Relaxed structures: F-43m GaAs(110) on P-4m2 AlGaAs2(100) [zincblende (110)]

1 cell of GaAs(110) on 1 of AlGaAs2(100), with [1-10] along [010]; the film is strained by +0.4% and +0.0% in the plane and +0.0% along its normal. The learned potential PET-MAD placed the film on the substrate, for up to three pairs of terminations. DFT then relaxed up to 6 Å on each side of the interface, with the rest of the substrate held and the rest of the film rigid, and the same atoms of each slab alone.

The interface (6 Al, 24 As and 18 Ga atoms), relaxed in r2SCAN+rVV10:
48
Lattice="3.9959 0 0 0 5.6719 0 0 0 60.48" pbc="T T F"
As 1.995 4.082 7.053
Ga 3.993 5.254 7.745
Al 1.998 2.846 9.184
As 3.994 1.431 9.302
As 2.001 4.216 11.256
Ga 0.004 5.653 11.3
As 0 1.421 13.278
Al 1.998 2.836 13.278
Ga 0 0 15.276
As 1.998 4.251 15.276
As 0 1.421 17.274
Al 1.998 2.836 17.274
Ga 0 0 19.272
As 1.998 4.251 19.272
As 0 1.421 21.27
Al 1.998 2.836 21.27
Ga 0 0 23.268
As 1.998 4.251 23.268
As 0 1.419 25.265
Al 1.998 2.835 25.266
As 1.999 4.252 27.264
Ga 0.001 5.671 27.262
As 0.001 1.418 29.26
Al 1.999 2.833 29.261
Ga 0.002 0.001 31.259
As 2 4.256 31.256
As 0.002 1.425 33.249
Ga 2 2.841 33.251
Ga 0.003 0.005 35.24
As 2.001 4.262 35.24
As 0.003 1.425 37.233
Ga 2.001 2.843 37.233
Ga 0.003 0.007 39.23
As 2.001 4.261 39.23
As 0.003 1.425 41.227
Ga 2.001 2.843 41.227
Ga 0.003 0.007 43.224
As 2.001 4.261 43.224
As 0.003 1.425 45.221
Ga 2.001 2.843 45.221
Ga 0.003 0.007 47.218
As 2.001 4.261 47.218
As 0.005 1.399 49.23
Ga 2.003 2.826 49.197
As 2.005 4.271 51.192
Ga 0.008 0.02 51.294
Ga 1.998 2.438 52.77
As 0.001 1.247 53.442

The strained slab of F-43m GaAs(110) alone (12 As and 12 Ga atoms), relaxed in r2SCAN+rVV10:
24
Lattice="3.9959 0 0 0 5.6719 0 0 0 35.84" pbc="T T F"
As 1.994 4.082 6.705
Ga 3.992 5.275 7.373
As 0.001 1.437 8.949
Ga 2 2.858 8.853
As 2.002 4.242 10.914
Ga 0.006 5.67 10.946
As 0.004 1.428 12.926
Ga 2.002 2.846 12.926
Ga 0.004 0.01 14.923
As 2.002 4.264 14.923
As 0.004 1.428 16.92
Ga 2.002 2.846 16.92
Ga 0.004 0.01 18.917
As 2.002 4.264 18.917
As 0.004 1.428 20.914
Ga 2.002 2.846 20.914
Ga 0.004 0.01 22.911
As 2.002 4.264 22.911
As 0.006 1.402 24.923
Ga 2.004 2.83 24.891
As 2.006 4.275 26.885
Ga 0.009 0.024 26.987
Ga 1.999 2.442 28.463
As 0.002 1.251 29.135

The interface (6 Al, 24 As and 18 Ga atoms), relaxed in r2SCAN+rVV10:
48
Lattice="3.9959 0 0 0 5.6719 0 0 0 60.48" pbc="T T F"
As 3.987 1.241 7.054
Al 1.989 2.427 7.711
Ga 0 0.022 9.201
As 1.997 4.26 9.293
As 3.993 1.405 11.268
Al 1.996 2.828 11.293
Ga 0 0 13.279
As 1.998 4.251 13.279
As 0 1.421 15.277
Al 1.998 2.836 15.277
Ga 0 0 17.275
As 1.998 4.251 17.275
As 0 1.421 19.273
Al 1.998 2.836 19.273
Ga 0 0 21.27
As 1.998 4.251 21.27
As 0 1.421 23.269
Al 1.998 2.836 23.269
As 2.002 4.245 25.267
Ga 0.004 5.67 25.262
As 0.003 1.422 27.261
Al 2.001 2.831 27.261
As 2.005 4.253 29.25
Ga 0.008 0.001 29.258
As 0.009 1.426 31.246
Ga 2.008 2.842 31.245
Ga 0.012 0.007 33.234
As 2.01 4.261 33.235
As 0.013 1.427 35.227
Ga 2.012 2.842 35.226
Ga 0.015 0.008 37.218
As 2.013 4.262 37.218
As 0.015 1.426 39.215
Ga 2.013 2.844 39.215
Ga 0.015 0.008 41.212
As 2.013 4.262 41.212
As 0.015 1.426 43.209
Ga 2.013 2.844 43.209
Ga 0.015 0.008 45.206
As 2.013 4.262 45.206
As 0.015 1.426 47.203
Ga 2.013 2.844 47.203
As 2.015 4.236 49.214
Ga 0.017 5.663 49.182
As 0.019 1.436 51.176
Ga 2.018 2.857 51.278
Ga 0.012 5.275 52.754
As 2.011 4.084 53.426
